Relaxed structures from a DFT study of the Si vacancy at the 90° Shockley partial in Si (Fd-3m)

They can include metastable forms and reference structures, such as a clean host or a free molecule. Learned potentials proposed many of the starting structures, and made any amorphous part.

The defect in the dipole's cell (Si575), relaxed in r2SCAN:
575
Lattice="18.8602 -18.9094 0.0129 21.0645 18.9094 -0.0214 0 0 15.3992" pbc="T T T"
Si 19.632 -16.15 0.01
Si 21.821 -15.347 0.014
Si 15.054 -13.011 0.012
Si 21.734 -12.989 0.011
Si 17.279 -12.209 0.013
Si 23.92 -12.157 0.01
Si 10.547 -9.872 0.021
Si 17.26 -9.842 0.013
Si 23.901 -9.815 0.009
Si 19.488 -9.051 0.012
Si 19.529 -6.69 0.015
Si 26.135 -6.693 0.006
Si 8.261 -5.886 0.011
Si 15.074 -5.897 0.009
Si 21.761 -5.896 0.012
Si 28.346 -5.938 0.024
Si 15.177 -3.529 0.01
Si 21.88 -3.538 0.016
Si 3.674 -2.76 0.012
Si 17.453 -2.754 0.014
Si 24.12 -2.743 0.009
Si 17.758 -0.404 0.023
Si 24.448 -0.401 -0.006
Si 1.063 0.395 0.01
Si 20.002 0.399 0.01
Si 20.268 2.749 0.019
Si 26.998 2.713 0.027
Si 33.971 2.688 0.002
Si 7.338 2.794 -0.001
Si 13.747 2.897 0.018
Si 22.518 3.543 0.026
Si 36.19 3.532 -0.008
Si 15.957 3.608 0.011
Si 29.352 5.826 0.043
Si 16.015 5.945 0.003
Si 22.621 5.902 0.015
Si 31.598 6.634 0.007
Si 18.227 6.712 0.004
Si 24.865 6.676 0.023
Si 24.894 9.042 0.009
Si 18.246 9.059 -0.007
Si 20.455 9.849 -0.005
Si 27.132 9.819 0.017
Si 27.105 12.197 -0.001
Si 22.628 12.994 -0.013
Si 28.41 -3.6 0.056
Si 30.603 -2.833 0.103
Si 3.334 -0.4 0.07
Si 7.627 0.429 0.069
Si 29.301 3.432 0.08
Si 13.357 0.613 0.269
Si 31.051 -0.601 0.735
Si 11.14 0.617 1.257
Si 33.288 -0.595 1.648
Si 11.724 -3.424 1.809
Si 37.637 0.392 1.847
Si 10.579 2.87 1.759
Si 16.299 -16.153 1.923
Si 18.505 -15.351 1.932
Si 18.413 -12.993 1.934
Si 25.02 -12.958 1.921
Si 13.889 -12.26 1.939
Si 20.622 -12.2 1.934
Si 13.891 -9.866 1.932
Si 20.595 -9.843 1.934
Si 27.186 -9.818 1.904
Si 16.132 -9.064 1.941
Si 29.405 -9.099 1.92
Si 9.431 -9.045 1.949
Si 22.804 -9.042 1.936
Si 29.405 -6.782 1.927
Si 16.172 -6.686 1.945
Si 22.837 -6.691 1.938
Si 9.437 -6.639 1.933
Si 18.421 -5.905 1.942
Si 25.052 -5.908 1.931
Si 11.69 -5.825 1.873
Si 25.146 -3.557 1.943
Si 4.832 -3.54 1.942
Si 18.533 -3.541 1.948
Si 33.743 -2.882 1.897
Si 14.065 -2.699 1.914
Si 20.789 -2.749 1.94
Si 21.055 -0.396 1.941
Si 23.322 0.398 1.914
Si 4.069 2.76 1.928
Si 16.972 2.759 1.943
Si 32.714 3.378 1.933
Si 19.201 3.546 1.946
Si 6.221 3.608 1.902
Si 12.713 3.734 1.921
Si 32.712 5.794 1.927
Si 19.3 5.901 1.932
Si 12.733 6.043 1.923
Si 21.525 6.696 1.939
Si 8.339 6.768 1.86
Si 14.944 6.757 1.916
Si 28.266 9.028 1.949
Si 14.942 9.091 1.903
Si 21.556 9.056 1.925
Si 23.783 9.843 1.931
Si 17.148 9.853 1.912
Si 17.107 12.195 1.894
Si 23.755 12.208 1.918
Si 19.299 12.994 1.899
Si 25.981 13 1.926
Si 19.192 15.345 1.876
Si 21.38 16.144 1.89
Si 21.031 18.499 1.885
Si 31.594 -6.011 1.982
Si 31.583 -3.692 2.023
Si 27.358 -2.783 1.967
Si 7.056 -2.708 1.954
Si 14.541 -0.37 2.016
Si 27.575 -0.422 1.97
Si 4.467 0.413 1.991
Si 16.763 0.403 1.973
Si 23.615 2.747 1.952
Si 25.899 3.506 1.966
Si 25.982 5.877 1.951
Si 28.245 6.631 1.981
Si 6.784 -0.34 2.102
Si 30.365 2.644 2.058
Si 29.759 0.35 2.387
Si 11.24 -0.34 3.469
Si 34.255 0.341 3.639
Si 9.464 3.682 3.694
Si 26.086 -9.073 3.838
Si 12.796 -6.632 3.829
Si 28.307 -6.046 3.846
Si 34.821 -3.611 3.839
Si 10.663 -2.648 3.757
Si 36.557 -0.417 3.755
Si 1.069 0.399 3.812
Si 33.979 2.703 3.824
Si 13.687 2.788 3.83
Si 36.201 3.53 3.827
Si 15.989 5.917 3.847
Si 9.447 6.007 3.762
Si 11.641 6.77 3.848
Si 18.235 9.039 3.835
Si 11.639 9.088 3.849
Si 20.443 9.839 3.845
Si 20.408 12.196 3.827
Si 16.021 12.955 3.833
Si 22.616 12.985 3.836
Si 22.51 15.343 3.819
Si 18.108 16.147 3.809
Si 19.632 -16.149 3.856
Si 21.82 -15.346 3.863
Si 15.059 -13.014 3.857
Si 21.726 -12.995 3.86
Si 17.283 -12.215 3.86
Si 23.92 -12.197 3.856
Si 10.548 -9.874 3.87
Si 23.887 -9.853 3.856
Si 17.261 -9.85 3.861
Si 19.487 -9.061 3.86
Si 12.777 -9.033 3.851
Si 19.524 -6.7 3.863
Si 26.092 -6.746 3.852
Si 15.06 -5.869 3.869
Si 21.748 -5.904 3.863
Si 8.324 -5.807 3.868
Si 28.328 -3.74 3.862
Si 15.137 -3.491 3.876
Si 21.855 -3.549 3.867
Si 8.31 -3.389 3.855
Si 3.648 -2.768 3.851
Si 24.08 -2.758 3.865
Si 17.434 -2.74 3.876
Si 3.311 -0.408 3.852
Si 17.738 -0.39 3.939
Si 24.295 -0.404 3.875
Si 13.441 0.428 3.909
Si 20.011 0.398 3.903
Si 26.508 0.37 3.866
Si 26.983 2.699 3.916
Si 20.276 2.75 3.875
Si 7.29 2.892 3.854
Si 22.526 3.542 3.878
Si 15.904 3.561 3.86
Si 29.354 5.82 3.935
Si 22.63 5.905 3.866
Si 31.606 6.631 3.864
Si 18.208 6.689 3.852
Si 24.876 6.685 3.874
Si 24.91 9.06 3.859
Si 13.859 9.806 3.851
Si 27.154 9.846 3.873
Si 13.85 12.123 3.862
Si 27.148 12.243 3.853
Si 30.463 -2.877 3.957
Si 29.317 3.427 4.008
Si 7.695 0.601 4.121
Si 29.892 -0.645 4.54
Si 9.902 0.607 5.124
Si 27.709 -0.626 5.591
Si 10.441 2.852 5.628
Si 11.716 -3.435 5.744
Si 33.71 -2.803 5.74
Si 33.43 -0.439 5.665
Si 37.693 0.396 5.677
Si 8.352 6.745 5.713
Si 17.125 12.155 5.744
Si 19.221 15.344 5.735
Si 21.405 16.147 5.748
Si 21.094 18.509 5.724
Si 16.292 -16.157 5.777
Si 18.499 -15.359 5.785
Si 18.407 -13 5.788
Si 25.017 -12.947 5.795
Si 13.939 -12.21 5.785
Si 20.617 -12.21 5.788
Si 20.585 -9.854 5.789
Si 13.916 -9.834 5.774
Si 27.192 -9.832 5.757
Si 9.431 -9.057 5.799
Si 22.793 -9.062 5.782
Si 29.398 -9.071 5.784
Si 16.151 -9.049 5.785
Si 29.399 -6.752 5.788
Si 9.435 -6.652 5.791
Si 16.185 -6.681 5.784
Si 22.817 -6.716 5.788
Si 31.61 -6.031 5.79
Si 18.431 -5.904 5.789
Si 25.027 -5.948 5.778
Si 11.684 -5.834 5.769
Si 31.596 -3.718 5.794
Si 4.811 -3.551 5.774
Si 25.092 -3.614 5.79
Si 18.541 -3.544 5.792
Si 27.301 -2.91 5.773
Si 7.022 -2.709 5.769
Si 14.028 -2.694 5.826
Si 20.79 -2.748 5.796
Si 21.086 -0.4 5.826
Si 4.295 0.404 5.811
Si 23.328 0.401 5.832
Si 4.067 2.77 5.777
Si 16.957 2.757 5.793
Si 23.611 2.75 5.813
Si 19.194 3.539 5.795
Si 25.888 3.517 5.826
Si 32.857 3.502 5.79
Si 6.226 3.627 5.798
Si 12.656 3.585 5.757
Si 12.701 5.931 5.762
Si 19.294 5.899 5.782
Si 25.978 5.883 5.808
Si 32.783 5.874 5.782
Si 14.915 6.694 5.778
Si 21.523 6.688 5.788
Si 14.939 9.032 5.778
Si 21.552 9.05 5.774
Si 28.265 9.024 5.81
Si 17.146 9.814 5.762
Si 23.778 9.835 5.78
Si 23.746 12.201 5.764
Si 19.308 12.987 5.752
Si 25.969 12.993 5.77
Si 6.511 -0.374 5.879
Si 16.611 0.41 5.866
Si 30.637 2.669 5.903
Si 28.242 6.625 5.851
Si 14.282 -0.332 5.957
Si 31.256 0.371 6.101
Si 9.808 -0.372 7.312
Si 34.827 -3.641 7.633
Si 10.408 -2.681 7.598
Si 36.728 -0.413 7.635
Si 26.843 0.311 7.635
Si 34.527 0.369 7.555
Si 9.46 3.678 7.588
Si 9.438 6.002 7.642
Si 19.628 -16.151 7.714
Si 21.818 -15.35 7.716
Si 15.069 -13.001 7.715
Si 21.732 -12.992 7.713
Si 17.29 -12.204 7.717
Si 23.918 -12.162 7.712
Si 10.549 -9.88 7.725
Si 17.263 -9.838 7.716
Si 23.897 -9.82 7.71
Si 12.785 -9.061 7.703
Si 19.489 -9.051 7.716
Si 26.105 -9.039 7.683
Si 12.818 -6.672 7.68
Si 19.525 -6.69 7.719
Si 26.13 -6.7 7.699
Si 8.259 -5.885 7.712
Si 15.076 -5.897 7.712
Si 21.754 -5.899 7.717
Si 28.343 -5.937 7.708
Si 28.398 -3.597 7.72
Si 8.183 -3.51 7.697
Si 15.18 -3.528 7.714
Si 21.862 -3.54 7.723
Si 30.629 -2.907 7.736
Si 3.674 -2.757 7.715
Si 17.459 -2.752 7.722
Si 24.095 -2.751 7.713
Si 17.771 -0.403 7.739
Si 24.506 -0.416 7.696
Si 1.056 0.394 7.724
Si 20.024 0.396 7.742
Si 20.271 2.748 7.726
Si 27.048 2.669 7.711
Si 34.015 2.696 7.712
Si 7.333 2.793 7.699
Si 13.744 2.896 7.72
Si 22.522 3.538 7.736
Si 36.22 3.544 7.699
Si 15.954 3.609 7.715
Si 16.013 5.946 7.709
Si 22.621 5.899 7.72
Si 31.609 6.621 7.712
Si 11.642 6.747 7.682
Si 18.225 6.713 7.706
Si 24.866 6.672 7.73
Si 24.893 9.041 7.712
Si 11.641 9.072 7.686
Si 18.246 9.059 7.697
Si 13.852 9.822 7.703
Si 27.129 9.823 7.722
Si 20.454 9.851 7.697
Si 13.837 12.153 7.712
Si 20.419 12.207 7.684
Si 27.102 12.201 7.701
Si 16.029 12.936 7.657
Si 22.627 12.997 7.69
Si 22.529 15.356 7.682
Si 18.115 16.133 7.654
Si 3.329 -0.398 7.778
Si 7.619 0.428 7.768
Si 29.377 3.312 7.831
Si 29.383 5.753 7.769
Si 13.355 0.613 7.97
Si 31.18 -0.676 8.207
Si 11.136 0.617 8.956
Si 33.344 -0.622 9.292
Si 11.723 -3.425 9.509
Si 10.577 2.869 9.46
Si 16.308 -16.153 9.641
Si 18.511 -15.35 9.642
Si 18.416 -12.992 9.64
Si 25.022 -12.953 9.623
Si 13.888 -12.274 9.641
Si 20.625 -12.199 9.638
Si 13.89 -9.875 9.634
Si 20.598 -9.843 9.637
Si 27.189 -9.808 9.607
Si 16.131 -9.068 9.643
Si 29.403 -9.078 9.623
Si 9.432 -9.048 9.647
Si 22.806 -9.041 9.638
Si 29.403 -6.753 9.626
Si 16.173 -6.688 9.648
Si 22.839 -6.694 9.64
Si 9.437 -6.641 9.632
Si 18.424 -5.905 9.647
Si 25.053 -5.913 9.628
Si 11.689 -5.826 9.573
Si 25.13 -3.57 9.636
Si 4.83 -3.535 9.645
Si 33.769 -2.905 9.565
Si 27.334 -2.808 9.641
Si 14.064 -2.7 9.616
Si 37.659 0.393 9.616
Si 23.643 2.735 9.649
Si 4.069 2.764 9.631
Si 16.971 2.759 9.645
Si 32.726 3.335 9.643
Si 19.199 3.548 9.648
Si 6.221 3.612 9.604
Si 12.711 3.733 9.623
Si 32.712 5.767 9.628
Si 19.298 5.904 9.634
Si 25.996 5.855 9.643
Si 12.733 6.041 9.628
Si 14.946 6.749 9.633
Si 21.523 6.697 9.639
Si 8.34 6.776 9.563
Si 28.27 9.018 9.642
Si 14.948 9.079 9.635
Si 21.555 9.058 9.626
Si 23.78 9.845 9.631
Si 17.151 9.851 9.62
Si 17.113 12.194 9.608
Si 23.753 12.211 9.619
Si 19.304 12.991 9.609
Si 25.978 13.006 9.626
Si 19.202 15.341 9.593
Si 21.387 16.145 9.605
Si 21.046 18.501 9.626
Si 31.602 -6.021 9.669
Si 31.601 -3.702 9.68
Si 18.541 -3.539 9.657
Si 7.054 -2.706 9.655
Si 20.801 -2.747 9.656
Si 27.712 -0.493 9.679
Si 14.538 -0.371 9.717
Si 21.122 -0.399 9.664
Si 4.466 0.415 9.696
Si 16.758 0.404 9.676
Si 23.43 0.38 9.652
Si 25.933 3.475 9.651
Si 28.256 6.614 9.67
Si 6.782 -0.339 9.805
Si 30.444 2.399 9.833
Si 29.998 -0.108 10.084
Si 11.237 -0.34 11.166
Si 30.517 -2.507 11.396
Si 34.121 0.296 11.377
Si 9.466 3.687 11.394
Si 12.775 -9.039 11.55
Si 26.115 -9.02 11.539
Si 12.796 -6.636 11.528
Si 28.362 -5.921 11.543
Si 28.44 -3.572 11.536
Si 34.8 -3.603 11.541
Si 10.661 -2.648 11.456
Si 36.483 -0.428 11.485
Si 1.082 0.405 11.539
Si 33.964 2.671 11.54
Si 13.687 2.786 11.53
Si 36.188 3.514 11.538
Si 9.448 6.013 11.463
Si 11.641 6.78 11.548
Si 18.235 9.042 11.543
Si 11.636 9.101 11.55
Si 20.444 9.839 11.549
Si 20.409 12.196 11.536
Si 27.148 12.246 11.546
Si 16.009 12.965 11.538
Si 22.617 12.985 11.54
Si 22.511 15.342 11.529
Si 18.092 16.147 11.514
Si 19.641 -16.143 11.565
Si 21.829 -15.335 11.568
Si 15.05 -13.028 11.562
Si 21.739 -12.98 11.562
Si 17.277 -12.22 11.563
Si 23.933 -12.172 11.558
Si 10.549 -9.881 11.567
Si 17.262 -9.853 11.563
Si 23.912 -9.821 11.557
Si 19.49 -9.057 11.562
Si 19.536 -6.695 11.566
Si 26.144 -6.675 11.55
Si 15.058 -5.872 11.569
Si 21.765 -5.893 11.567
Si 8.323 -5.806 11.565
Si 15.137 -3.493 11.577
Si 21.891 -3.536 11.578
Si 8.31 -3.389 11.553
Si 3.649 -2.766 11.559
Si 17.434 -2.741 11.578
Si 24.131 -2.743 11.581
Si 3.319 -0.406 11.566
Si 17.742 -0.392 11.634
Si 24.482 -0.403 11.618
Si 13.436 0.427 11.607
Si 20.02 0.397 11.593
Si 20.282 2.749 11.569
Si 27.019 2.694 11.611
Si 7.292 2.895 11.555
Si 22.535 3.539 11.566
Si 15.903 3.559 11.563
Si 29.368 5.793 11.607
Si 15.991 5.912 11.557
Si 22.632 5.903 11.559
Si 31.605 6.621 11.556
Si 18.207 6.691 11.555
Si 24.879 6.679 11.559
Si 24.912 9.056 11.55
Si 13.847 9.84 11.565
Si 27.153 9.851 11.559
Si 13.824 12.169 11.583
Si 26.789 0.341 11.657
Si 29.334 3.384 11.674
Si 7.7 0.604 11.821
Si 9.905 0.609 12.824
Si 33.056 -0.478 13.341
Si 10.444 2.854 13.327
Si 31.489 -3.478 13.404
Si 11.714 -3.435 13.442
Si 33.673 -2.771 13.433
Si 37.65 0.388 13.38
Si 8.357 6.76 13.411
Si 17.111 12.166 13.449
Si 19.201 15.346 13.44
Si 21.069 18.507 13.43
Si 16.287 -16.16 13.48
Si 18.497 -15.357 13.487
Si 18.41 -12.996 13.488
Si 25.024 -12.937 13.494
Si 13.909 -12.239 13.484
Si 20.622 -12.198 13.487
Si 13.902 -9.854 13.473
Si 20.601 -9.837 13.487
Si 27.198 -9.813 13.455
Si 9.43 -9.055 13.492
Si 16.141 -9.06 13.484
Si 22.814 -9.032 13.481
Si 29.4 -9.04 13.478
Si 9.435 -6.651 13.487
Si 16.182 -6.689 13.483
Si 22.86 -6.677 13.487
Si 29.394 -6.711 13.481
Si 18.43 -5.907 13.487
Si 25.082 -5.882 13.482
Si 31.549 -5.86 13.454
Si 11.683 -5.834 13.466
Si 4.816 -3.554 13.474
Si 18.545 -3.547 13.489
Si 25.211 -3.53 13.496
Si 27.458 -2.768 13.499
Si 7.025 -2.709 13.469
Si 14.024 -2.695 13.524
Si 20.799 -2.748 13.493
Si 28.059 -0.474 13.535
Si 21.098 -0.4 13.504
Si 4.311 0.408 13.515
Si 23.347 0.399 13.497
Si 4.076 2.775 13.479
Si 16.959 2.752 13.49
Si 23.613 2.751 13.502
Si 32.785 3.439 13.486
Si 19.195 3.54 13.488
Si 25.885 3.522 13.507
Si 6.233 3.635 13.498
Si 12.658 3.587 13.455
Si 32.743 5.832 13.48
Si 12.701 5.934 13.458
Si 19.297 5.899 13.479
Si 25.975 5.887 13.496
Si 28.236 6.64 13.511
Si 14.912 6.706 13.479
Si 21.525 6.688 13.482
Si 14.929 9.049 13.481
Si 21.555 9.049 13.472
Si 28.262 9.032 13.488
Si 17.139 9.824 13.465
Si 23.782 9.832 13.475
Si 23.75 12.197 13.463
Si 19.298 12.989 13.455
Si 25.972 12.99 13.468
Si 21.39 16.146 13.451
Si 6.522 -0.373 13.58
Si 16.602 0.408 13.555
Si 30.526 2.606 13.604
Si 14.276 -0.333 13.652
Si 30.641 0.224 13.926
Si 9.814 -0.371 15.011
Si 34.325 0.342 15.187
Si 34.773 -3.621 15.341
Si 10.41 -2.681 15.298
Si 36.594 -0.416 15.291
Si 26.752 0.36 15.348
Si 9.463 3.68 15.286
Si 9.441 6.005 15.337
Si 18.071 16.142 15.347
Si 12.782 -9.058 15.4
Si 26.107 -9.032 15.383
Si 12.817 -6.67 15.377
Si 8.185 -3.511 15.396
Si 11.644 6.753 15.374
Si 11.639 9.078 15.373
Si 13.829 9.879 15.38
Si 13.79 12.233 15.375
Si 20.418 12.206 15.38
Si 16.003 12.956 15.356
Si 22.529 15.353 15.376
